Relaxed structures from a DFT study of the Σ57 (227)[1-10] symmetric tilt grain boundary in CsCl-type IrAl

They can include metastable forms and reference structures, such as a clean host or a free molecule. Learned potentials proposed many of the starting structures, and made any amorphous part.

One form of the boundary (64 Al and 64 Ir atoms), relaxed in r2SCAN:
128
Lattice="4.2336 0 0 -2.1168 15.9815 0 0 0 26.4591" pbc="T T T"
Ir -1.058 10.022 0.027
Ir 1.058 2.997 0.236
Al 1.058 14.496 0.15
Al 3.175 7.52 0.566
Ir 1.058 11.993 0.774
Al 1.058 0.473 0.904
Ir 3.175 4.962 0.993
Al 1.058 9.439 1.412
Al 3.175 2.384 1.608
Ir -1.058 13.93 1.573
Ir 1.058 6.919 1.868
Al -1.058 11.412 2.281
Ir 1.058 15.867 2.255
Al 1.058 4.346 2.391
Ir -1.058 8.867 2.81
Ir 1.058 1.84 3.021
Al 1.058 13.422 3.101
Al 3.175 6.383 3.255
Ir 1.058 10.838 3.528
Ir 3.175 3.75 3.707
Al -1.058 15.24 3.8
Al 1.058 8.394 4.322
Al 3.175 1.226 4.402
Ir 1.058 5.705 4.446
Ir -1.058 12.818 4.408
Al 1.058 3.225 5.52
Ir 1.058 0.759 5.726
Ir 3.175 7.567 5.745
Al 1.058 11.966 5.724
Al 3.175 5.027 5.753
Ir 1.058 14.494 6.225
Al -1.058 10.026 6.413
Al 3.175 1.196 7.046
Ir 1.058 5.599 7.037
Ir -1.058 12.546 7.097
Al 1.058 8.151 7.213
Al -1.058 15.104 7.618
Ir 3.175 3.653 7.769
Ir 1.058 10.612 7.918
Al 3.175 6.22 8.276
Ir 1.058 1.712 8.446
Al 1.058 13.203 8.431
Ir -1.058 8.71 8.725
Al 1.058 4.2 9.077
Ir 1.058 15.711 9.141
Al -1.058 11.241 9.287
Ir 1.058 6.779 9.651
Al 3.175 2.256 9.836
Ir -1.058 13.757 9.868
Al 1.058 9.28 10.122
Al 1.058 0.32 10.51
Ir 3.175 4.821 10.508
Ir 1.058 11.818 10.712
Al 3.175 7.34 11.004
Ir 1.058 2.85 11.228
Al 1.058 14.343 11.282
Ir -1.058 9.856 11.501
Al 1.058 5.388 11.851
Ir 3.175 0.893 11.974
Al -1.058 12.404 12.067
Ir 1.058 7.912 12.379
Al 3.175 3.424 12.651
Ir -1.058 14.922 12.657
Al 1.058 10.428 12.902
Ir 3.175 5.96 13.257
Al 1.058 1.485 13.38
Ir 1.058 12.984 13.466
Al -1.058 8.461 13.796
Ir 1.058 3.989 14.004
Al 1.058 15.508 14.134
Ir -1.058 11.019 14.223
Al 1.058 6.542 14.642
Ir 3.175 2.051 14.803
Al -1.058 13.598 14.838
Ir 1.058 9.062 15.097
Ir 1.058 0.114 15.485
Al 3.175 4.569 15.511
Al 1.058 11.636 15.62
Ir 3.175 7.114 16.04
Al 1.058 2.559 16.33
Ir 1.058 14.142 16.25
Al -1.058 9.598 16.484
Ir 1.058 5.143 16.758
Ir -1.058 12.231 16.936
Al 3.175 0.741 17.029
Ir 3.175 3.163 17.638
Al 1.058 7.587 17.551
Al -1.058 14.755 17.632
Ir 1.058 10.276 17.675
Al 1.058 12.756 18.75
Al 1.058 4.016 18.953
Ir -1.058 8.415 18.974
Al -1.058 10.955 18.982
Ir 1.058 15.222 18.956
Ir 1.058 1.487 19.455
Al 3.175 5.956 19.643
Ir 3.175 3.436 20.327
Ir 1.058 10.383 20.267
Al -1.058 14.785 20.276
Al 1.058 7.831 20.442
Al 3.175 0.877 20.847
Ir -1.058 12.328 20.999
Ir 1.058 5.369 21.147
Al -1.058 9.762 21.506
Al 1.058 2.778 21.661
Ir 1.058 14.27 21.675
Ir 3.175 7.272 21.954
Al 1.058 11.781 22.306
Ir 1.058 0.271 22.371
Al 3.175 4.74 22.517
Ir 1.058 9.203 22.88
Ir 3.175 2.224 23.097
Al -1.058 13.725 23.065
Al 1.058 6.701 23.352
Ir -1.058 11.16 23.738
Al 1.058 15.661 23.74
Ir 1.058 4.164 23.941
Al -1.058 8.642 24.234
Al 1.058 1.638 24.512
Ir 1.058 13.132 24.457
Ir 3.175 6.126 24.731
Al 1.058 10.594 25.08
Ir -1.058 15.089 25.204
Al 3.175 3.577 25.296
Ir 1.058 8.07 25.609
Ir 3.175 1.059 25.887
Al -1.058 12.557 25.881
Al 1.058 5.554 26.131

One form of the boundary (66 Al and 66 Ir atoms), relaxed in r2SCAN:
132
Lattice="4.2336 0 0 -2.1168 15.9815 0 0 0 27.1902" pbc="T T T"
Ir 1.058 14.976 0.138
Al 1.058 3.426 0.284
Ir 3.175 7.959 0.531
Al 1.058 12.477 0.73
Ir 1.058 0.924 0.893
Al 3.175 5.379 1.103
Ir 1.058 9.931 1.331
Al -1.058 14.406 1.539
Ir 3.175 2.865 1.689
Al 1.058 7.35 1.894
Ir -1.058 11.905 2.091
Al 3.175 0.369 2.362
Ir 1.058 4.814 2.468
Al -1.058 9.336 2.695
Ir 1.058 13.844 2.946
Al 1.058 2.283 3.109
Ir 3.175 6.768 3.253
Al 1.058 11.369 3.522
Ir -1.058 15.767 3.727
Al 3.175 4.202 3.909
Ir 1.058 8.734 4.022
Al -1.058 13.275 4.418
Ir 3.175 1.731 4.5
Al 1.058 6.211 4.676
Ir -1.058 10.735 4.765
Ir 1.058 3.657 5.236
Al 1.058 15.201 5.261
Al -1.058 8.066 5.466
Ir 1.058 12.692 5.777
Al 1.058 1.223 5.941
Ir 3.175 5.581 5.978
Al 1.058 10.17 6.072
Ir -1.058 14.64 6.548
Ir 1.058 7.527 6.873
Ir 3.175 0.744 7.31
Al 1.058 5.061 7.293
Ir -1.058 9.647 7.327
Al -1.058 12.166 7.335
Al 3.175 3.207 7.536
Ir 3.175 5.712 8.642
Al 1.058 10.071 8.598
Al 1.058 1.175 8.667
Ir 1.058 12.713 8.866
Al -1.058 8.154 9.205
Al 1.058 15.207 9.296
Ir 1.058 3.735 9.367
Al 1.058 6.35 9.896
Ir -1.058 10.776 9.877
Ir 3.175 1.803 10.082
Al -1.058 13.388 10.109
Al 3.175 4.304 10.717
Ir 1.058 8.795 10.697
Ir -1.058 15.83 10.877
Al 1.058 11.421 11.117
Ir 3.175 6.841 11.389
Al 1.058 2.344 11.504
Ir 1.058 13.915 11.659
Al -1.058 9.418 11.981
Ir 1.058 4.892 12.159
Al 3.175 0.441 12.251
Ir -1.058 11.981 12.52
Al 1.058 7.409 12.776
Ir 3.175 2.938 12.91
Al -1.058 14.487 13.067
Ir 1.058 10.015 13.354
Al 3.175 5.46 13.531
Ir 1.058 1.005 13.734
Al 1.058 12.556 13.879
Ir -1.058 8.022 14.126
Al 1.058 3.504 14.326
Ir 1.058 15.057 14.488
Al -1.058 10.603 14.698
Ir 1.058 6.05 14.926
Al 3.175 1.575 15.134
Ir -1.058 13.116 15.284
Al 1.058 8.632 15.489
Ir 3.175 4.077 15.687
Al -1.058 15.612 15.957
Ir 1.058 11.168 16.063
Al 3.175 6.645 16.29
Ir 1.058 2.137 16.541
Al 1.058 13.699 16.704
Ir -1.058 9.214 16.848
Al 1.058 4.612 17.117
Ir 3.175 0.214 17.322
Al -1.058 11.779 17.504
Ir 1.058 7.248 17.617
Al 3.175 2.707 18.013
Ir -1.058 14.251 18.095
Al 1.058 9.771 18.271
Ir 3.175 5.247 18.36
Ir 1.058 12.325 18.831
Al 1.058 0.781 18.856
Al 3.175 7.915 19.061
Ir 1.058 3.289 19.372
Al 1.058 14.759 19.536
Ir -1.058 10.4 19.573
Al 1.058 5.812 19.668
Ir 3.175 1.342 20.143
Ir 1.058 8.455 20.468
Al 3.175 3.815 20.931
Ir 3.175 6.335 20.922
Al 1.058 10.92 20.888
Ir -1.058 15.238 20.905
Al -1.058 12.775 21.131
Al 1.058 5.911 22.193
Ir -1.058 10.27 22.237
Al 1.058 14.806 22.262
Ir 1.058 3.268 22.461
Al 3.175 7.828 22.8
Al 1.058 0.775 22.891
Ir 1.058 12.246 22.962
Ir 3.175 5.205 23.472
Al 1.058 9.631 23.491
Al 3.175 2.594 23.704
Ir -1.058 14.178 23.677
Ir 1.058 7.186 24.293
Al -1.058 11.678 24.312
Ir 3.175 0.152 24.472
Al 1.058 4.56 24.712
Ir -1.058 9.141 24.984
Al 1.058 13.638 25.1
Ir 1.058 2.067 25.254
Al 3.175 6.563 25.576
Ir 1.058 11.089 25.754
Al -1.058 15.541 25.847
Ir 3.175 4.001 26.115
Al 1.058 8.572 26.371
Ir -1.058 13.044 26.506
Al 3.175 1.494 26.663
Ir 1.058 5.967 26.949
Al -1.058 10.521 27.126

One form of the boundary (66 Al and 66 Ir atoms), relaxed in r2SCAN:
132
Lattice="4.2336 0 0 -2.1168 15.9815 0 0 0 27.2197" pbc="T T T"
Al 2.117 2.508 0.125
Ir 0 6.97 0.309
Al 2.117 11.395 0.475
Ir 0 15.92 0.71
Al 0 4.462 0.927
Ir 2.117 8.898 1.061
Al 0 13.352 1.288
Ir 0 1.909 1.514
Al 2.117 6.398 1.731
Ir 0 10.827 1.886
Al 2.117 15.312 2.07
Ir 2.117 3.896 2.288
Al 0 8.332 2.54
Ir 2.117 12.772 2.656
Al 2.117 1.323 2.871
Ir 0 5.839 3.138
Al 2.117 10.232 3.294
Ir 0 14.73 3.435
Al 0 3.354 3.699
Ir 2.117 7.753 3.925
Al 0 12.179 4.072
Ir 0 0.705 4.193
Al 2.117 5.325 4.695
Ir 0 9.693 4.711
Ir 2.117 2.71 4.935
Al 2.117 14.176 4.859
Ir 2.117 11.607 5.44
Al 0 7.153 5.534
Al 2.117 0.08 5.646
Ir 0 4.677 5.925
Al 2.117 9.043 6.149
Al 0 2.128 6.24
Ir 0 13.559 6.155
Ir 2.117 15.487 7.049
Al 0 11.13 7.092
Ir 2.117 1.666 7.509
Al 2.117 4.209 7.506
Ir 0 8.723 7.517
Al 2.117 13.015 7.512
Ir 2.117 6.717 8.288
Al 0 2.155 8.77
Ir 0 13.727 8.815
Al 2.117 9.337 8.867
Ir 0 4.747 9.045
Al 2.117 0.169 9.378
Al 0 7.267 9.578
Ir 2.117 11.782 9.629
Ir 2.117 2.807 10.056
Al 2.117 14.364 10.088
Ir 0 9.822 10.314
Al 2.117 5.35 10.402
Ir 0 0.836 10.87
Al 0 12.324 10.906
Ir 2.117 7.868 11.085
Al 0 3.451 11.303
Ir 0 14.863 11.58
Al 2.117 10.371 11.718
Ir 0 5.938 11.87
Al 2.117 1.446 12.165
Al 0 8.458 12.446
Ir 2.117 12.921 12.376
Ir 2.117 4.004 12.727
Al 2.117 15.432 12.962
Ir 0 10.958 13.128
Al 2.117 6.513 13.269
Ir 0 2.05 13.546
Al 0 13.474 13.735
Ir 2.117 9.012 13.918
Al 0 4.587 14.085
Ir 2.117 0.061 14.319
Al 2.117 11.519 14.537
Ir 0 7.084 14.671
Al 2.117 2.63 14.897
Ir 2.117 14.072 15.124
Al 0 9.583 15.341
Ir 2.117 5.155 15.496
Al 0 0.669 15.679
Ir 0 12.085 15.897
Al 2.117 7.65 16.15
Ir 0 3.209 16.266
Al 0 14.659 16.481
Ir 2.117 10.143 16.748
Al 0 5.749 16.904
Ir 2.117 1.252 17.044
Al 2.117 12.627 17.309
Ir 0 8.229 17.535
Al 2.117 3.803 17.681
Ir 2.117 15.276 17.803
Ir 2.117 6.288 18.321
Al 0 10.656 18.305
Al 0 1.806 18.469
Ir 0 13.272 18.545
Ir 0 4.375 19.05
Al 2.117 8.829 19.144
Al 0 15.901 19.256
Ir 2.117 11.305 19.534
Ir 2.117 2.422 19.765
Al 0 6.938 19.759
Al 2.117 13.853 19.85
Ir 0 0.495 20.659
Al 2.117 4.852 20.702
Al 0 2.967 21.122
Ir 2.117 7.258 21.127
Al 0 11.773 21.115
Ir 0 14.315 21.118
Ir 0 9.265 21.898
Ir 2.117 2.254 22.424
Al 2.117 13.827 22.38
Al 0 6.644 22.477
Ir 2.117 11.234 22.655
Al 0 15.813 22.988
Ir 0 4.2 23.239
Al 2.117 8.715 23.188
Al 0 1.617 23.698
Ir 0 13.175 23.666
Ir 2.117 6.159 23.924
Al 0 10.632 24.011
Al 2.117 3.657 24.516
Ir 2.117 15.145 24.48
Ir 0 8.114 24.695
Al 2.117 12.531 24.913
Ir 2.117 1.119 25.19
Al 0 5.61 25.327
Ir 2.117 10.043 25.48
Al 0 14.536 25.775
Ir 0 3.061 25.986
Al 2.117 7.523 26.056
Ir 0 11.978 26.337
Al 0 0.549 26.572
Ir 2.117 5.024 26.738
Al 0 9.468 26.879
Ir 2.117 13.931 27.156

The cleaved cell (64 Al and 64 Ir atoms), relaxed in r2SCAN:
128
Lattice="4.2336 0 0 -2.1168 15.9815 0 0 0 39.4591" pbc="T T F"
Al 3.176 5.127 7.075
Ir 1.059 0.563 7.32
Al 1.059 12.194 7.421
Al 1.059 2.995 7.692
Ir 3.176 7.521 7.683
Ir 1.059 14.559 7.989
Al -1.058 10.002 8.094
Ir 1.059 5.489 8.251
Al 3.176 1.162 8.36
Ir -1.058 12.51 8.619
Al 1.059 8.134 8.702
Ir 3.176 3.606 9.109
Al -1.058 15.075 9.233
Ir 1.059 10.623 9.46
Al 3.176 6.173 9.721
Ir 1.059 1.709 9.942
Al 1.059 13.201 10.049
Ir -1.058 8.709 10.323
Al 1.059 4.24 10.462
Ir 1.059 15.76 10.71
Al -1.058 11.243 10.823
Ir 1.059 6.762 11.086
Al 3.176 2.278 11.284
Ir -1.058 13.767 11.433
Al 1.059 9.278 11.647
Ir 3.176 4.806 11.921
Al 1.059 0.332 12.051
Ir 1.059 11.819 12.256
Al 3.176 7.319 12.491
Ir 1.059 2.86 12.678
Al 1.059 14.361 12.822
Ir -1.058 9.851 13.041
Al 1.059 5.378 13.299
Ir 3.176 0.918 13.488
Al -1.058 12.399 13.608
Ir 1.059 7.894 13.87
Al 3.176 3.431 14.115
Ir -1.058 14.934 14.193
Al 1.059 10.421 14.426
Ir 3.176 5.949 14.716
Al 1.059 1.503 14.873
Ir 1.059 12.99 14.994
Al -1.058 8.452 15.291
Ir 1.059 3.995 15.471
Al 1.059 15.523 15.649
Ir -1.058 11.015 15.751
Al 1.059 6.531 16.121
Ir 3.176 2.066 16.297
Al -1.058 13.604 16.363
Ir 1.059 9.048 16.597
Ir 1.059 0.128 16.995
Al 3.176 4.569 16.993
Al 1.059 11.639 17.137
Ir 3.176 7.104 17.518
Al 1.059 2.57 17.819
Ir 1.059 14.15 17.768
Al -1.058 9.585 17.985
Ir 1.059 5.145 18.242
Al 3.176 0.752 18.531
Ir -1.058 12.233 18.453
Al 1.059 7.583 19.036
Ir 3.176 3.173 19.134
Al -1.058 14.766 19.142
Ir 1.059 10.262 19.171
Al 1.059 12.762 20.291
Al 1.059 4.006 20.445
Ir -1.058 8.403 20.487
Al -1.058 10.937 20.474
Ir 1.059 15.233 20.461
Ir 1.059 1.486 20.985
Al 3.176 5.938 21.122
Ir 3.176 3.434 21.832
Ir 1.059 10.39 21.754
Al -1.058 14.825 21.783
Al 1.059 7.824 21.929
Al 3.176 0.887 22.364
Ir -1.058 12.355 22.46
Ir 1.059 5.366 22.633
Al -1.058 9.76 22.98
Al 1.059 2.788 23.177
Ir 1.059 14.293 23.176
Ir 3.176 7.265 23.431
Al 1.059 11.805 23.776
Ir 1.059 0.291 23.891
Al 3.176 4.738 24.016
Ir 1.059 9.202 24.349
Ir 3.176 2.233 24.626
Al -1.058 13.746 24.552
Al 1.059 6.694 24.836
Ir -1.058 11.177 25.174
Al 1.059 15.685 25.261
Ir 1.059 4.165 25.443
Al -1.058 8.635 25.693
Ir 1.059 13.151 25.932
Al 1.059 1.656 26.051
Ir 3.176 6.122 26.211
Al 1.059 10.598 26.525
Ir -1.058 15.119 26.697
Al 3.176 3.588 26.831
Ir 1.059 8.06 27.069
Al -1.058 12.566 27.328
Ir 3.176 1.077 27.444
Al 1.059 5.536 27.633
Ir -1.058 10.029 27.888
Al 1.059 14.534 28.109
Ir 1.059 3.009 28.242
Al 3.176 7.505 28.484
Ir 1.059 12.016 28.666
Al 1.059 0.507 28.912
Ir 3.176 4.985 28.965
Al 1.059 9.444 29.296
Ir -1.058 13.962 29.435
Al 3.176 2.456 29.648
Ir 1.059 6.902 29.773
Al -1.058 11.335 30.129
Ir 1.059 15.871 30.293
Al 1.059 4.33 30.447
Ir -1.058 8.812 30.658
Al 1.059 13.37 31.003
Ir 1.059 1.783 31.102
Al 3.176 6.388 31.3
Ir 1.059 10.748 31.373
Ir 3.176 3.831 31.709
Al -1.058 15.241 31.678
Al 1.059 8.276 32.009
Ir -1.058 12.802 32.046
Al 3.176 1.483 32.313
Ir 1.059 5.788 32.384

The cleaved cell (64 Al and 64 Ir atoms), relaxed in r2SCAN:
128
Lattice="4.2336 0 0 -2.1168 15.9815 0 0 0 39.4591" pbc="T T F"
Al 3.176 5.137 6.594
Ir 1.059 0.552 6.82
Al 1.059 2.992 7.235
Ir 3.176 7.528 7.211
Al -1.058 10.081 7.646
Ir 1.059 14.638 7.587
Ir 1.059 5.494 7.771
Al 3.176 1.16 7.878
Al 1.059 8.161 8.241
Ir -1.058 12.566 8.257
Ir 3.176 3.604 8.627
Al -1.058 15.098 8.793
Ir 1.059 10.611 8.973
Al 3.176 6.175 9.242
Ir 1.059 1.708 9.464
Al 1.059 13.115 9.489
Ir -1.058 8.694 9.843
Al 1.059 4.244 9.986
Ir 1.059 15.755 10.233
Al -1.058 11.245 10.342
Ir 1.059 6.753 10.608
Al 3.176 2.273 10.801
Ir -1.058 13.785 10.996
Al 1.059 9.299 11.134
Ir 3.176 4.801 11.441
Al 1.059 0.325 11.577
Ir 1.059 11.832 11.784
Al 3.176 7.321 12.005
Ir 1.059 2.858 12.198
Al 1.059 14.355 12.336
Ir -1.058 9.849 12.556
Al 1.059 5.379 12.816
Ir 3.176 0.912 12.997
Al -1.058 12.396 13.131
Ir 1.059 7.895 13.383
Al 3.176 3.429 13.63
Ir -1.058 14.937 13.728
Al 1.059 10.422 13.936
Ir 3.176 5.948 14.232
Al 1.059 1.499 14.389
Ir 1.059 12.993 14.524
Al -1.058 8.454 14.802
Ir 1.059 3.994 14.988
Al 1.059 15.521 15.167
Ir -1.058 11.014 15.273
Al 1.059 6.533 15.632
Ir 3.176 2.064 15.808
Al -1.058 13.602 15.885
Ir 1.059 9.049 16.114
Ir 1.059 0.128 16.515
Al 3.176 4.568 16.506
Al 1.059 11.637 16.655
Ir 3.176 7.104 17.033
Al 1.059 2.566 17.337
Ir 1.059 14.15 17.294
Al -1.058 9.583 17.502
Ir 1.059 5.142 17.754
Al 3.176 0.753 18.05
Ir -1.058 12.233 17.977
Al 1.059 7.581 18.549
Ir 3.176 3.174 18.649
Ir 1.059 10.262 18.692
Al -1.058 14.774 18.66
Al 1.059 12.76 19.789
Al 1.059 4.011 19.959
Ir -1.058 8.403 20.002
Al -1.058 10.935 19.996
Ir 1.059 15.232 19.983
Ir 1.059 1.492 20.489
Al 3.176 5.94 20.644
Ir 3.176 3.435 21.347
Ir 1.059 10.386 21.275
Al -1.058 14.818 21.304
Al 1.059 7.821 21.447
Al 3.176 0.888 21.881
Ir -1.058 12.348 21.985
Ir 1.059 5.363 22.152
Al -1.058 9.756 22.502
Al 1.059 2.784 22.693
Ir 1.059 14.291 22.696
Ir 3.176 7.261 22.953
Al 1.059 11.8 23.299
Ir 1.059 0.289 23.404
Al 3.176 4.733 23.536
Ir 1.059 9.197 23.869
Ir 3.176 2.229 24.141
Al -1.058 13.743 24.074
Al 1.059 6.688 24.357
Ir -1.058 11.175 24.699
Al 1.059 15.682 24.779
Ir 1.059 4.158 24.963
Al -1.058 8.634 25.218
Ir 1.059 13.146 25.457
Al 1.059 1.65 25.571
Ir 3.176 6.113 25.732
Al 1.059 10.591 26.046
Ir -1.058 15.115 26.215
Al 3.176 3.581 26.353
Ir 1.059 8.051 26.587
Al -1.058 12.561 26.857
Ir 3.176 1.071 26.962
Al 1.059 5.526 27.157
Ir -1.058 10.028 27.413
Al 1.059 14.529 27.623
Ir 1.059 3.001 27.765
Al 3.176 7.495 28.003
Ir 1.059 11.993 28.2
Al 1.059 0.497 28.437
Ir 3.176 4.973 28.49
Al 1.059 9.424 28.805
Ir -1.058 13.946 28.976
Al 3.176 2.449 29.171
Ir 1.059 6.893 29.291
Al -1.058 11.344 29.709
Ir 1.059 15.867 29.806
Al 1.059 4.316 29.979
Ir -1.058 8.816 30.158
Al 1.059 13.396 30.432
Ir 1.059 1.764 30.629
Al 3.176 6.387 30.824
Ir 1.059 10.745 30.934
Ir 3.176 3.817 31.235
Al -1.058 15.209 31.268
Al 1.059 8.287 31.543
Ir -1.058 12.791 31.719
Al 3.176 1.459 31.83
Ir 1.059 5.795 31.901
Al 1.059 12.359 32.865
